Relaxed structures: I41md TaAs(103) on R-3 ZnTiO3(10-14)

3 cells of TaAs(103) on 2 of ZnTiO3(10-14), with [3-3-1] along [3-2-1-1]; the film is strained by −1.7% and −4.3% in the plane and +2.0% along its normal. The learned potential PET-MAD placed the film on the substrate, for up to three pairs of terminations. DFT then relaxed up to 6 Å on each side of the interface, with the rest of the substrate held and the rest of the film rigid, and the same atoms of each slab alone.

The interface (30 As, 84 O, 30 Ta, 28 Ti and 28 Zn atoms), relaxed in r2SCAN+rVV10:
200
Lattice="5.0694 7.4494 0 -5.0694 7.4494 0 0 0 44.8" pbc="T T F"
O -1.579 7.52 6.505
O 3.491 7.52 6.505
O 0.749 1.161 7.191
O -0.71 4.83 7.191
O 0.749 8.61 7.191
O -0.71 12.279 7.191
Ti -0.246 6.61 7.459
Ti -0.246 14.059 7.459
Zn -0.125 2.859 7.66
Zn -0.125 10.309 7.66
Ti -2.686 8.112 7.803
Ti 2.383 8.112 7.803
Zn -2.478 4.574 8.047
Zn 2.591 4.574 8.047
O -3.494 6.26 8.009
O 1.576 6.26 8.009
O -1.971 9.903 8.198
O 3.098 9.903 8.198
O -1.076 7.142 8.997
O 3.993 7.142 8.997
O 0.966 3.591 9.162
O 0.966 11.04 9.162
O -3.285 8.344 9.866
O 1.784 8.344 9.866
O -1.715 4.522 9.976
O -1.715 11.971 9.976
Ti -2.575 10.032 10.168
Ti 2.495 10.032 10.168
Zn -2.563 6.346 10.286
Zn 2.507 6.346 10.286
Zn -0.04 0.449 10.551
Zn -0.04 7.898 10.551
Ti -0.02 4.131 10.665
Ti -0.02 11.58 10.665
O -0.88 2.239 10.885
O -0.88 9.688 10.885
O 0.696 5.835 10.959
O 0.696 13.285 10.959
O 1.531 3.185 11.677
O 1.531 10.634 11.677
O -1.553 6.996 11.876
O 3.517 6.996 11.876
O -0.7 4.363 12.592
O -4.217 7.949 12.626
O 0.852 7.949 12.626
O -0.7 11.812 12.592
Ti 0 6.076 12.903
Ti 0 13.525 12.903
Zn 0 2.292 12.978
Zn 0 9.742 12.978
Zn -2.535 3.907 13.293
Zn 2.535 3.907 13.293
Ti -2.535 7.573 13.367
Ti 2.535 7.573 13.367
O -3.387 5.699 13.645
O 1.682 5.699 13.645
O -1.835 9.286 13.678
O 3.235 9.286 13.678
O -0.982 6.652 14.395
O 4.087 6.652 14.395
O 0.982 2.996 14.591
O 0.982 10.446 14.591
O -1.682 3.949 15.341
O -3.235 7.812 15.308
O 1.834 7.812 15.308
O -1.682 11.399 15.341
Ti -2.535 9.525 15.619
Ti 2.535 9.525 15.619
Zn -2.535 5.742 15.693
Zn 2.535 5.742 15.693
Zn 0 7.356 16.008
Zn 0 14.806 16.008
Ti 0 3.573 16.083
Ti 0 11.022 16.083
O -0.852 1.7 16.36
O 0.7 5.286 16.394
O -0.852 9.149 16.36
O 0.7 12.736 16.394
O 1.552 2.653 17.11
O 1.552 10.102 17.11
O -1.553 6.446 17.307
O 3.517 6.446 17.307
O -0.7 3.813 18.023
O -0.7 11.262 18.023
O -4.217 7.399 18.057
O 0.852 7.399 18.057
Ti 0 5.526 18.334
Ti 0 12.975 18.334
Zn 0 1.742 18.409
Zn 0 9.192 18.409
Zn -2.535 10.806 18.724
Zn 2.535 10.806 18.724
Ti -2.535 7.023 18.798
Ti 2.535 7.023 18.798
O -3.387 5.149 19.075
O 1.682 5.149 19.075
O -1.835 8.736 19.109
O 3.235 8.736 19.109
O -0.966 6.103 19.839
O 4.081 6.096 19.81
O 0.99 2.458 20.015
O 1.008 9.902 20.021
O -3.239 7.252 20.748
O 1.843 7.268 20.737
O -1.664 3.414 20.78
O -1.682 10.868 20.752
Ti -2.532 8.965 21.032
Zn -2.522 5.199 21.137
Zn 2.511 5.185 21.108
Ti 2.525 8.978 21.051
Zn -0.015 14.251 21.395
Ti 0.005 3.025 21.507
Zn 0.008 6.85 21.477
Ti -0.028 10.459 21.511
O -0.841 8.624 21.676
O 4.24 8.593 21.742
O 0.712 12.219 21.834
O 0.716 4.726 21.899
O -3.511 9.534 22.54
O 1.58 9.575 22.557
O 3.506 5.887 22.702
O -1.609 5.861 22.804
O -0.666 3.213 23.447
O 0.824 6.869 23.448
O -0.674 10.682 23.376
Ti -0.115 5.015 23.75
O -4.231 6.901 23.687
Ti 0.05 12.422 23.711
Zn -0.112 1.171 23.775
Zn 0.221 8.699 24.072
Zn -2.396 9.97 24.086
Ti 2.533 6.428 24.188
Zn 2.574 10.159 24.214
Ti -2.496 6.577 24.35
O -1.641 8.12 24.302
O 3.14 8.087 24.361
O 1.653 12.095 24.654
O 1.337 4.927 24.915
O -1.146 12.653 25.105
O -1.135 5.34 25.394
As 0.557 10.095 26.277
As -1.064 2.674 26.368
As -2.812 10.248 26.397
Ta -2.746 4.546 26.767
Ta 0.508 4.66 26.845
As -2.861 7.149 27.018
Ta -1.084 12.064 27.037
As 0.601 7.202 27.052
As 3.924 7.148 27.162
Ta 0.564 1.461 27.867
Ta -1.125 8.913 27.887
Ta 2.274 8.947 27.915
As -1.131 4.966 28.921
As 2.234 4.97 28.923
As 0.619 12.385 28.921
Ta -2.809 6.756 29.646
Ta 3.961 6.725 29.693
Ta 0.559 6.76 29.659
As -1.099 1.827 29.8
As -2.815 9.296 29.782
As 0.563 9.29 29.79
Ta 0.568 3.674 30.41
Ta -1.121 11.117 30.409
Ta 2.272 11.105 30.42
As -4.496 7.136 31.645
As -1.117 7.136 31.645
As 2.263 7.136 31.645
Ta -2.807 8.919 32.338
Ta 0.573 8.919 32.338
Ta 3.953 8.919 32.338
As -1.118 4.012 32.377
As 2.261 4.012 32.377
As 0.571 11.462 32.377
Ta -2.807 5.801 33.062
Ta 0.572 5.801 33.062
Ta -1.118 13.25 33.062
As 0.573 1.838 34.325
As -1.117 9.287 34.325
As 2.263 9.287 34.325
Ta -1.117 3.706 34.952
Ta 2.262 3.706 34.952
As -1.118 6.298 34.951
As 2.262 6.298 34.951
Ta 0.572 11.155 34.952
As 0.572 13.747 34.951
Ta -2.807 8.092 36.024
Ta 0.573 8.092 36.024
Ta 3.953 8.092 36.024
As -2.806 4.235 36.857
As 0.574 4.235 36.857
As -1.116 11.684 36.857
Ta -1.117 6.001 37.413
Ta 2.263 6.001 37.413
Ta 0.573 13.45 37.413
Ta -1.116 2.675 37.84
Ta -2.806 10.125 37.84
Ta 0.574 10.125 37.84
As -4.494 8.291 38.319
As -1.114 8.291 38.319
As 2.266 8.291 38.319

The strained slab of I41md TaAs(103) alone (30 As and 30 Ta atoms), relaxed in r2SCAN+rVV10:
60
Lattice="5.0694 7.4494 0 -5.0694 7.4494 0 0 0 25.6" pbc="T T F"
As -1.126 2.922 6.73
As -2.816 10.371 6.73
As 0.564 10.372 6.73
As -2.816 7.106 7.433
As 0.564 7.106 7.433
As 3.943 7.106 7.433
Ta -2.816 4.566 7.706
Ta 0.564 4.566 7.706
Ta -1.127 12.015 7.706
Ta 0.563 1.498 8.224
Ta -1.126 8.947 8.224
Ta 2.253 8.948 8.223
As -1.126 5.046 9.535
As 2.253 5.046 9.535
As 0.564 12.495 9.534
Ta -2.816 6.84 10.11
Ta 0.564 6.84 10.109
Ta 3.943 6.84 10.11
As -1.126 1.901 10.163
As -2.816 9.351 10.163
As 0.564 9.351 10.163
Ta 0.563 3.695 10.886
Ta -1.126 11.144 10.886
Ta 2.253 11.144 10.886
As -4.505 7.228 12.082
As -1.126 7.228 12.082
As 2.254 7.228 12.082
As -1.127 4.104 12.814
As 2.252 4.104 12.814
Ta -2.815 9.011 12.774
Ta 0.564 9.011 12.774
Ta 3.944 9.011 12.774
As 0.563 11.554 12.814
Ta -2.816 5.893 13.499
Ta 0.563 5.893 13.499
Ta 3.943 5.893 13.499
As 0.564 1.93 14.762
As -1.126 9.379 14.762
As 2.254 9.379 14.762
Ta -1.126 3.798 15.389
Ta 2.253 3.798 15.389
As -1.126 6.39 15.388
As 2.253 6.39 15.388
Ta 0.564 11.247 15.389
As 0.563 13.839 15.388
Ta -2.815 8.184 16.46
Ta 0.564 8.184 16.46
Ta 3.944 8.184 16.46
As -2.815 4.327 17.294
As 0.565 4.327 17.294
As -1.125 11.776 17.294
Ta -1.126 6.092 17.85
Ta 2.254 6.092 17.85
Ta 0.564 13.542 17.85
Ta -1.125 2.767 18.277
Ta -2.815 10.216 18.277
Ta 0.565 10.216 18.277
As 0.567 0.934 18.756
As -1.123 8.383 18.756
As 2.257 8.383 18.756
